Relaxed crystal structures

Nb2AlC (P63/mmc), relaxed in r2SCAN:
{"group": "P6_3/mmc", "cell": {"a": 3.104, "c": 13.956}, "sites": [["Nb", "4f", "1/3", "2/3", 0.5894], ["Al", "2c", "1/3", "2/3", 0.25], ["C", "2a", 0, 0, 0]]}

Nb2BC (Cmcm), relaxed in r2SCAN:
{"group": "Cmcm", "cell": {"a": 3.224, "b": 18.192, "c": 3.141}, "sites": [["Nb", "4c", 0, 0.0718, 0.25], ["Nb", "4c", 0, 0.3077, 0.25], ["B", "4c", 0, 0.4745, 0.25], ["C", "4c", 0, 0.1895, 0.25]]}

Nb2BC (P-3m1), relaxed in r2SCAN:
{"group": "P-3m1", "cell": {"a": 3.135, "c": 10.937}, "sites": [["Nb", "2c", 0, 0, 0.153], ["Nb", "2d", "1/3", "2/3", 0.3806], ["B", "2d", "1/3", "2/3", 0.0022], ["C", "2d", "1/3", "2/3", 0.7242]]}

Nb3C2 (P-3m1), relaxed in r2SCAN:
{"group": "P-3m1", "cell": {"a": 3.164, "c": 7.548}, "sites": [["Nb", "1a", 0, 0, 0], ["Nb", "2d", "1/3", "2/3", 0.3277], ["C", "2d", "1/3", "2/3", 0.8232]]}

TaB2C (Pmma), relaxed in r2SCAN:
{"group": "Pmma", "cell": {"a": 5.609, "b": 3.084, "c": 4.176}, "sites": [["Ta", "2e", 0.25, 0, 0.7549], ["B", "4j", 0.0972, 0.5, 0.1555], ["C", "2d", 0, 0.5, 0.5]]}
